Relaxed structures: Sr(111) on N-ended Ta2N(11−21) (ε-Fe2N structure)

The metal film is strained to fit the substrate, and the learned potential PET-MAD placed it. DFT then relaxed the substrate's upper half and the film's two nearest planes, with the rest of the film rigid.

The interface (24 N, 28 Sr and 48 Ta atoms), relaxed in r2SCAN+rVV10:
100
Lattice="7.2167 0 0 2.8489 14.1494 0 0 0 31.7934" pbc="T T F"
N 1.862 1.575 5.519
N 7.181 3.943 5.5
N 3.287 8.649 5.519
N 8.605 11.017 5.5
Ta 6.937 1.785 5.663
Ta 5.106 4.09 5.675
Ta 3.019 6.564 5.657
Ta 8.361 8.86 5.663
Ta 6.53 11.165 5.675
Ta 4.444 13.639 5.657
Ta 3.993 1.327 5.938
Ta 2.045 3.654 5.948
Ta 7.42 6.055 5.875
Ta 5.418 8.402 5.938
Ta 3.469 10.729 5.948
Ta 8.844 13.13 5.875
N 3.555 4.91 6.831
N 4.979 11.984 6.831
Ta 1.729 1.429 7.822
Ta 5.095 6.152 7.803
Ta 3.154 8.504 7.822
Ta 6.52 13.227 7.803
Ta 7.042 3.779 7.851
Ta 8.466 10.854 7.851
N 7.208 5.921 7.96
N 8.632 12.995 7.96
Ta 5.968 0.986 8.215
Ta 4.059 3.332 8.212
Ta 2.098 5.686 8.199
Ta 7.393 8.061 8.215
Ta 5.484 10.407 8.212
Ta 3.522 12.761 8.199
N 7.47 2.177 9.187
N 3.608 6.893 9.187
N 8.894 9.252 9.187
N 5.033 13.968 9.187
Ta 3.661 1.077 10.143
Ta 7.061 5.775 10.142
Ta 8.456 12.836 10.119
Ta 1.726 3.394 10.173
Ta 5.095 8.139 10.164
Ta 3.148 10.462 10.193
N 3.842 3.186 10.399
N 5.264 10.246 10.427
Ta 0.678 0.55 10.507
Ta 4.065 5.288 10.54
Ta 2.107 7.624 10.521
Ta 5.487 12.353 10.522
Ta 5.973 2.895 10.566
Ta 7.394 9.965 10.581
N 7.007 13.65 11.447
N 5.633 6.551 11.489
Ta 5.653 0.669 12.409
Ta 3.728 2.951 12.526
Ta 1.733 5.436 12.549
Ta 7.07 7.792 12.463
Ta 3.162 12.453 12.454
Ta 5.083 10.064 12.56
Ta 0.875 2.563 12.665
Ta 6.026 4.809 12.722
Ta 7.435 11.97 12.694
Ta 2.6 0.172 12.786
N 0.517 0.436 12.761
N 3.814 5.064 12.779
Ta 4.091 7.201 12.813
N 1.993 7.507 12.769
Ta 2.239 9.613 12.751
N 5.254 12.153 12.821
N 4.309 1.396 13.745
N 9.05 11.361 13.728
N 7.719 4.272 13.797
N 5.627 8.417 13.838
Sr 6.503 2.415 15.366
Sr 3.016 4.289 15.387
Sr 7.006 10.129 15.422
Sr 6.838 6.347 15.458
Sr 3.55 8.467 15.723
Sr 2.968 12.436 15.705
Sr 3.623 0.263 15.843
Sr 2.04 2.098 19.125
Sr 5.544 4.105 19.053
Sr 1.891 6.15 19.118
Sr 5.857 0.07 19.233
Sr 8.935 10.172 19.196
Sr 5.235 12.106 19.18
Sr 5.469 8.126 19.278
Sr 4.384 1.827 22.712
Sr 7.884 3.849 22.712
Sr 4.167 5.87 22.712
Sr 7.667 7.891 22.712
Sr 3.95 9.913 22.712
Sr 7.45 11.934 22.712
Sr 3.733 13.955 22.712
Sr 6.79 1.827 26.214
Sr 3.073 3.849 26.214
Sr 6.573 5.87 26.214
Sr 2.856 7.891 26.214
Sr 6.356 9.913 26.214
Sr 2.639 11.934 26.214
Sr 6.139 13.955 26.214

The strained film alone (28 Sr atoms), relaxed in r2SCAN+rVV10:
28
Lattice="7.2167 0 0 2.8489 14.1494 0 0 0 31.7934" pbc="T T F"
Sr 3.302 4.292 15.637
Sr 6.626 10.337 15.643
Sr 3.534 0.258 15.659
Sr 6.986 2.258 15.668
Sr 6.827 6.323 15.654
Sr 3.149 8.34 15.667
Sr 2.892 12.366 15.674
Sr 2.095 2.055 19.143
Sr 5.591 4.08 19.149
Sr 5.819 0.03 19.164
Sr 1.886 6.096 19.154
Sr 5.395 8.116 19.171
Sr 8.894 10.136 19.161
Sr 5.177 12.154 19.156
Sr 4.384 1.827 22.712
Sr 7.884 3.849 22.712
Sr 4.167 5.87 22.712
Sr 7.667 7.891 22.712
Sr 3.95 9.913 22.712
Sr 7.45 11.934 22.712
Sr 3.733 13.955 22.712
Sr 6.79 1.827 26.214
Sr 3.073 3.849 26.214
Sr 6.573 5.87 26.214
Sr 2.856 7.891 26.214
Sr 6.356 9.913 26.214
Sr 2.639 11.934 26.214
Sr 6.139 13.955 26.214

The substrate's slab alone (24 N and 48 Ta atoms), relaxed in r2SCAN+rVV10:
72
Lattice="7.2167 0 0 2.8489 14.1494 0 0 0 31.7934" pbc="T T F"
N 1.862 1.575 5.519
N 7.181 3.943 5.5
N 3.287 8.649 5.519
N 8.605 11.017 5.5
Ta 6.937 1.785 5.663
Ta 5.106 4.09 5.675
Ta 3.019 6.564 5.657
Ta 8.361 8.86 5.663
Ta 6.53 11.165 5.675
Ta 4.444 13.639 5.657
Ta 3.993 1.327 5.938
Ta 2.045 3.654 5.948
Ta 7.42 6.055 5.875
Ta 5.418 8.402 5.938
Ta 3.469 10.729 5.948
Ta 8.844 13.13 5.875
N 3.555 4.91 6.831
N 4.979 11.984 6.831
Ta 1.729 1.429 7.822
Ta 5.095 6.152 7.803
Ta 3.154 8.504 7.822
Ta 6.52 13.227 7.803
Ta 7.042 3.779 7.851
Ta 8.466 10.854 7.851
N 7.208 5.921 7.96
N 8.632 12.995 7.96
Ta 5.968 0.986 8.215
Ta 4.059 3.332 8.212
Ta 2.098 5.686 8.199
Ta 7.393 8.061 8.215
Ta 5.484 10.407 8.212
Ta 3.522 12.761 8.199
N 7.47 2.177 9.187
N 3.608 6.893 9.187
N 8.894 9.252 9.187
N 5.033 13.968 9.187
Ta 3.658 1.079 10.135
Ta 7.064 5.78 10.135
Ta 5.082 8.154 10.135
Ta 8.488 12.854 10.135
Ta 1.72 3.397 10.176
Ta 3.144 10.472 10.176
N 3.84 3.192 10.396
N 5.264 10.266 10.396
Ta 0.678 0.546 10.533
Ta 4.054 5.289 10.523
Ta 2.103 7.62 10.533
Ta 5.478 12.364 10.523
Ta 5.978 2.891 10.59
Ta 7.403 9.966 10.59
N 5.6 6.584 11.441
N 7.024 13.659 11.441
Ta 5.637 0.681 12.46
Ta 3.674 2.985 12.519
Ta 7.061 7.755 12.46
Ta 5.098 10.06 12.519
Ta 1.761 5.394 12.585
Ta 3.185 12.469 12.585
Ta 0.781 2.565 12.671
Ta 6.019 4.878 12.656
Ta 2.206 9.64 12.671
Ta 7.444 11.953 12.656
Ta 2.652 0.197 12.768
N 0.534 0.436 12.829
Ta 4.076 7.272 12.768
N 1.958 7.511 12.829
N 3.858 5.105 12.854
N 5.283 12.18 12.854
N 4.121 1.351 13.6
N 7.648 4.281 13.601
N 5.545 8.425 13.6
N 9.072 11.356 13.601

The strained film alone (28 Sr atoms), relaxed in r2SCAN+rVV10:
28
Lattice="7.2167 0 0 2.8489 14.1494 0 0 0 31.7934" pbc="T T F"
Sr 2.847 0.431 15.646
Sr 6.347 2.452 15.646
Sr 2.63 4.474 15.646
Sr 6.13 6.495 15.646
Sr 2.413 8.516 15.646
Sr 5.913 10.538 15.646
Sr 9.413 12.559 15.646
Sr 5.167 0.285 19.118
Sr 1.45 2.307 19.118
Sr 4.949 4.328 19.118
Sr 8.45 6.349 19.118
Sr 4.732 8.37 19.118
Sr 8.233 10.392 19.118
Sr 4.515 12.413 19.118
Sr 0.343 0.234 22.635
Sr 3.843 2.255 22.635
Sr 7.343 4.277 22.635
Sr 3.626 6.298 22.635
Sr 7.125 8.319 22.635
Sr 3.409 10.341 22.635
Sr 6.909 12.362 22.635
Sr 2.748 0.234 26.137
Sr 6.248 2.255 26.137
Sr 2.531 4.277 26.137
Sr 6.031 6.298 26.137
Sr 2.314 8.319 26.137
Sr 5.814 10.341 26.137
Sr 9.314 12.362 26.137
